Relaxed structures from a DFT study of SF6 adsorbed on Si0.5Ge0.5(100)-(2×1), with one H on each dimer atom

They can include metastable forms and reference structures, such as a clean host or a free molecule. Learned potentials proposed many of the starting structures, and made any amorphous part.

A slab (F6Ge28H24SSi28), relaxed in r2SCAN+rVV10 with the first 32 atoms held:
87
Lattice="11.0667 0 0 0 11.0667 0 0 0 32" pbc="T T F"
H 3.598 0.842 5.015
H 9.121 0.841 5.006
H 4.704 1.916 5.021
H 10.257 1.954 5.036
H 0.807 3.582 5.037
H 6.372 3.599 5.017
H 1.93 4.685 5.029
H 7.483 4.721 5.046
H 9.133 6.326 5.044
H 3.584 6.371 5
H 4.724 7.489 5.036
H 10.237 7.505 5.044
H 0.831 9.102 5.049
H 6.342 9.119 5.042
H 1.928 10.234 5.017
H 7.467 10.225 5.018
Ge 2.767 0 5.959
Ge 8.3 0 5.959
Si 0 2.767 5.959
Ge 5.533 2.767 5.959
Ge 2.767 5.533 5.959
Si 8.3 5.533 5.959
Si 0 8.3 5.959
Si 5.533 8.3 5.959
Si 1.383 1.383 7.343
Ge 6.917 1.383 7.343
Si 4.15 4.15 7.343
Ge 9.683 4.15 7.343
Si 1.383 6.917 7.343
Si 6.917 6.917 7.343
Ge 4.15 9.683 7.343
Ge 9.683 9.683 7.343
Si 2.725 2.806 8.675
Si 0.05 5.513 8.703
Ge 5.534 5.533 8.72
Ge 2.753 8.278 8.742
Si 8.258 8.304 8.688
Si 5.551 11.047 8.715
Ge 11.063 0.045 8.76
Ge 8.333 2.739 8.787
Ge 4.12 1.384 9.985
Ge 9.666 6.902 9.986
Si 1.367 4.127 10.134
Si 6.934 4.161 10.058
Si 1.394 9.701 10.056
Si 9.714 1.396 10.231
Ge 4.164 6.92 10.22
Ge 6.908 9.668 10.171
Ge 5.538 2.773 11.366
Si 8.28 5.543 11.352
Ge 11.05 8.327 11.365
Si 2.769 11.057 11.352
Si 0.036 2.763 11.578
Ge 2.73 5.492 11.612
Si 5.539 8.307 11.639
Ge 8.341 11.059 11.645
Si 1.459 1.286 12.817
Ge 9.632 4.238 12.845
Si 6.991 6.838 12.838
Si 4.081 9.776 12.833
Ge 6.828 1.439 12.942
Ge 4.226 4.077 12.944
Ge 1.287 6.986 12.924
Si 9.782 9.607 12.923
Si 4.987 0.458 14.11
Ge 3.255 2.18 14.142
Si 6.064 5.081 14.108
Si 10.527 6.046 14.129
Ge 8.8 7.773 14.119
Ge 2.269 8.874 14.12
Si 0.518 10.591 14.071
Ge 7.777 3.333 14.157
H 5.318 0.036 15.502
H 5.721 5.495 15.501
H 10.865 5.646 15.526
H 8.365 8.115 15.55
H 0.196 11.011 15.466
H 2.826 2.521 15.578
H 8.195 3.019 15.601
H 2.67 8.535 15.565
F 8.303 0.019 15.839
S 8.301 0.007 17.418
F 7.176 1.107 17.424
F 9.402 1.131 17.425
F 7.2 9.95 17.405
F 9.425 9.972 17.409
F 8.3 11.061 18.99

A slab (F6Ge28H24SSi28), relaxed in r2SCAN+rVV10 with the first 32 atoms held:
87
Lattice="11.0667 0 0 0 11.0667 0 0 0 32" pbc="T T F"
H 3.598 0.842 5.015
H 9.121 0.841 5.006
H 4.704 1.916 5.021
H 10.257 1.954 5.036
H 0.807 3.582 5.037
H 6.372 3.599 5.017
H 1.93 4.685 5.029
H 7.483 4.721 5.046
H 9.133 6.326 5.044
H 3.584 6.371 5
H 4.724 7.489 5.036
H 10.237 7.505 5.044
H 0.831 9.102 5.049
H 6.342 9.119 5.042
H 1.928 10.234 5.017
H 7.467 10.225 5.018
Ge 2.767 0 5.959
Ge 8.3 0 5.959
Si 0 2.767 5.959
Ge 5.533 2.767 5.959
Ge 2.767 5.533 5.959
Si 8.3 5.533 5.959
Si 0 8.3 5.959
Si 5.533 8.3 5.959
Si 1.383 1.383 7.343
Ge 6.917 1.383 7.343
Si 4.15 4.15 7.343
Ge 9.683 4.15 7.343
Si 1.383 6.917 7.343
Si 6.917 6.917 7.343
Ge 4.15 9.683 7.343
Ge 9.683 9.683 7.343
Si 2.723 2.806 8.675
Si 0.05 5.511 8.703
Ge 5.535 5.534 8.721
Ge 2.753 8.279 8.742
Si 8.258 8.302 8.689
Si 5.548 11.047 8.714
Ge 11.064 0.047 8.76
Ge 8.334 2.74 8.787
Ge 4.115 1.383 9.985
Ge 9.664 6.897 9.986
Si 1.365 4.125 10.137
Si 6.936 4.164 10.059
Si 1.396 9.704 10.056
Si 9.717 1.4 10.231
Ge 4.163 6.92 10.22
Ge 6.906 9.666 10.169
Ge 5.536 2.774 11.357
Si 8.282 5.541 11.362
Ge 11.052 8.324 11.357
Si 2.766 11.059 11.361
Si 0.036 2.764 11.59
Ge 2.728 5.491 11.61
Si 5.537 8.306 11.64
Ge 8.342 11.059 11.633
Si 1.458 1.287 12.835
Si 6.989 6.839 12.844
Si 4.082 9.774 12.837
Ge 6.828 1.438 12.925
Ge 4.226 4.075 12.937
Ge 9.631 4.237 12.864
Ge 1.286 6.986 12.919
Si 9.781 9.607 12.906
Si 4.999 0.456 14.106
Ge 3.269 2.179 14.143
Si 6.059 5.078 14.108
Si 10.525 6.059 14.134
Ge 8.797 7.787 14.118
Ge 2.267 8.871 14.12
Si 0.509 10.582 14.072
Ge 7.765 3.323 14.158
H 5.353 0.046 15.497
H 5.711 5.486 15.501
H 10.875 5.687 15.534
H 8.376 8.16 15.547
H 0.156 10.967 15.468
H 2.875 2.534 15.583
H 8.141 2.972 15.604
H 2.662 8.528 15.565
F 11.056 2.785 15.927
F 1.071 1.622 17.491
F 9.913 1.663 17.473
S 11.046 2.755 17.505
F 1.111 3.847 17.53
F 9.953 3.887 17.518
F 11.035 2.725 19.077

A slab (F6Ge28H24SSi28), relaxed in r2SCAN+rVV10 with the first 32 atoms held:
87
Lattice="11.0667 0 0 0 11.0667 0 0 0 32" pbc="T T F"
H 3.598 0.842 5.015
H 9.121 0.841 5.006
H 4.704 1.916 5.021
H 10.257 1.954 5.036
H 0.807 3.582 5.037
H 6.372 3.599 5.017
H 1.93 4.685 5.029
H 7.483 4.721 5.046
H 9.133 6.326 5.044
H 3.584 6.371 5
H 4.724 7.489 5.036
H 10.237 7.505 5.044
H 0.831 9.102 5.049
H 6.342 9.119 5.042
H 1.928 10.234 5.017
H 7.467 10.225 5.018
Ge 2.767 0 5.959
Ge 8.3 0 5.959
Si 0 2.767 5.959
Ge 5.533 2.767 5.959
Ge 2.767 5.533 5.959
Si 8.3 5.533 5.959
Si 0 8.3 5.959
Si 5.533 8.3 5.959
Si 1.383 1.383 7.343
Ge 6.917 1.383 7.343
Si 4.15 4.15 7.343
Ge 9.683 4.15 7.343
Si 1.383 6.917 7.343
Si 6.917 6.917 7.343
Ge 4.15 9.683 7.343
Ge 9.683 9.683 7.343
Si 2.742 2.801 8.675
Si 0.033 5.519 8.704
Ge 5.529 5.54 8.722
Ge 2.753 8.28 8.742
Si 8.264 8.284 8.69
Si 5.543 11.061 8.71
Ge 11.064 0.046 8.759
Ge 8.336 2.738 8.789
Ge 4.143 1.402 10.022
Ge 9.64 6.874 10.033
Si 1.369 4.13 10.095
Si 6.934 4.169 10.054
Si 1.397 9.704 10.056
Ge 6.903 9.666 10.123
Si 9.716 1.394 10.232
Ge 4.16 6.924 10.227
Ge 5.589 2.799 11.411
Si 8.236 5.505 11.426
Ge 11.053 8.322 11.361
Si 2.771 11.063 11.361
Si 0.059 2.78 11.546
Ge 2.704 5.484 11.588
Si 5.538 8.349 11.614
Ge 8.324 11.024 11.6
Si 1.451 1.297 12.81
Si 4.076 9.786 12.848
Ge 6.857 1.39 12.936
Ge 4.184 4.056 12.927
Ge 9.667 4.208 12.858
Si 6.981 6.912 12.853
Ge 1.287 6.99 12.924
Si 9.774 9.606 12.898
Si 4.995 0.461 14.123
Si 5.417 5.698 14.122
Si 10.533 6.045 14.133
Ge 8.819 7.79 14.143
Ge 2.243 8.897 14.116
Si 0.492 10.606 14.053
Ge 3.246 2.167 14.151
Ge 8.399 2.695 14.279
F 4.257 6.723 14.565
H 9.406 1.709 14.89
H 7.724 3.433 15.433
H 0.155 11.009 15.45
H 5.338 0.079 15.52
F 6.004 5.22 15.534
H 10.874 5.655 15.532
H 2.822 2.532 15.581
H 8.431 8.163 15.575
H 2.602 8.592 15.581
F 5.846 8.495 16.003
S 4.976 7.878 17.31
F 4.734 9.359 17.745
F 6.352 7.593 17.992
F 4.245 7.41 18.723

A slab (F6Ge28H24SSi28), relaxed in r2SCAN+rVV10 with the first 32 atoms held:
87
Lattice="11.0667 0 0 0 11.0667 0 0 0 32" pbc="T T F"
H 3.598 0.842 5.015
H 9.121 0.841 5.006
H 4.704 1.916 5.021
H 10.257 1.954 5.036
H 0.807 3.582 5.037
H 6.372 3.599 5.017
H 1.93 4.685 5.029
H 7.483 4.721 5.046
H 9.133 6.326 5.044
H 3.584 6.371 5
H 4.724 7.489 5.036
H 10.237 7.505 5.044
H 0.831 9.102 5.049
H 6.342 9.119 5.042
H 1.928 10.234 5.017
H 7.467 10.225 5.018
Ge 2.767 0 5.959
Ge 8.3 0 5.959
Si 0 2.767 5.959
Ge 5.533 2.767 5.959
Ge 2.767 5.533 5.959
Si 8.3 5.533 5.959
Si 0 8.3 5.959
Si 5.533 8.3 5.959
Si 1.383 1.383 7.343
Ge 6.917 1.383 7.343
Si 4.15 4.15 7.343
Ge 9.683 4.15 7.343
Si 1.383 6.917 7.343
Si 6.917 6.917 7.343
Ge 4.15 9.683 7.343
Ge 9.683 9.683 7.343
Si 2.743 2.8 8.677
Si 0.038 5.517 8.701
Ge 5.527 5.539 8.722
Ge 2.751 8.28 8.742
Si 8.266 8.283 8.688
Si 5.542 11.065 8.713
Ge 11.064 0.045 8.76
Ge 8.335 2.736 8.788
Ge 4.147 1.412 10.032
Ge 9.652 6.876 10.025
Si 1.369 4.128 10.096
Si 6.93 4.164 10.052
Si 1.396 9.704 10.057
Ge 6.904 9.666 10.12
Si 9.717 1.395 10.233
Ge 4.154 6.92 10.225
Ge 5.578 2.822 11.435
Si 8.255 5.494 11.402
Ge 11.054 8.321 11.368
Si 2.771 11.064 11.358
Si 0.064 2.777 11.55
Ge 2.694 5.485 11.594
Si 5.539 8.341 11.602
Ge 8.321 11.028 11.597
Si 1.459 1.296 12.816
Si 7.001 6.898 12.812
Si 4.077 9.778 12.836
Ge 6.855 1.394 12.937
Ge 9.668 4.206 12.857
Ge 1.279 6.983 12.939
Si 9.773 9.614 12.898
Ge 4.166 4.085 12.963
Si 4.997 0.45 14.115
Si 5.464 5.711 14.125
Si 10.515 6.045 14.142
Ge 8.807 7.793 14.125
Ge 2.248 8.89 14.114
Si 0.498 10.602 14.056
Ge 3.251 2.164 14.168
Ge 8.424 2.67 14.277
F 4.469 6.867 14.638
H 9.452 1.665 14.818
H 5.344 0.032 15.505
H 7.795 3.37 15.478
F 6.061 5.134 15.494
H 10.817 5.65 15.544
H 8.363 8.163 15.547
H 0.165 11 15.454
H 2.825 2.485 15.604
H 2.619 8.591 15.578
F 2.54 5.25 15.898
S 3.035 6.144 17.243
F 1.531 6.511 17.455
F 3.116 4.788 18.015
F 3.36 6.913 18.673
